Relaxed surfaces of GaNi3Te2 (P63/mmc)

Miller indices refer to the conventional cell with roughly a = 3.8 Å, c = 15.8 Å. A slab's termination, or an adsorbate's site, needn't be the most stable one. Unless it was free, the lattice is the bulk crystal's, which may come from another functional.

A (10-14) slab (10 Ga, 30 Ni and 20 Te atoms), relaxed in r2SCAN+rVV10:
60
Lattice="3.8568 0 0 0 20.2506 0 0 0 25.9734" pbc="T T F"
Te 0 3.414 6.899
Ni 1.928 4.93 7.501
Ga 0 6.274 7.644
Te 1.928 9.627 7.666
Te 1.928 13.001 7.862
Ni 0 11.211 8.152
Ni 0 1.251 8.266
Te 0 19.03 8.417
Ni 1.928 7.235 8.689
Ga 0 15.937 8.715
Ni 1.928 17.43 8.817
Ni 0 3.414 9.525
Ni 1.928 14.967 9.534
Ni 0 13.337 9.61
Te 1.928 1.697 9.711
Ga 1.928 4.908 9.834
Ni 1.928 9.359 10.254
Te 0 7.53 10.36
Ni 1.928 19.431 10.365
Te 0 11.06 10.629
Ni 0 5.124 11.31
Ni 0 15.145 11.338
Te 1.928 16.871 11.264
Ga 1.928 13.459 11.399
Ga 0 2.746 12.059
Ni 1.928 1.089 12.151
Ni 1.928 11.122 12.227
Te 0 19.704 12.172
Te 1.928 5.275 12.925
Ni 0 7.029 12.987
Te 1.928 8.782 13.048
Ni 0 17.154 12.987
Ni 1.928 2.936 13.747
Ni 1.928 12.968 13.822
Te 0 14.604 13.801
Ga 0 11.311 13.914
Ga 1.928 0.598 14.575
Ni 0 19.163 14.635
Ni 0 8.934 14.664
Te 1.928 17.437 14.71
Te 0 2.997 15.344
Te 0 6.527 15.613
Ni 1.928 14.877 15.608
Ni 1.928 4.699 15.72
Ga 1.928 9.149 16.14
Te 1.928 12.361 16.263
Ni 0 0.72 16.363
Ni 0 10.643 16.448
Ni 1.928 19.341 16.439
Ni 1.928 16.878 17.156
Ni 1.928 6.822 17.284
Ga 0 18.371 17.259
Te 0 15.278 17.556
Ni 0 12.806 17.707
Ni 0 2.846 17.821
Te 1.928 1.056 18.112
Te 1.928 4.43 18.308
Ga 0 7.783 18.33
Ni 1.928 9.127 18.473
Te 0 10.644 19.074
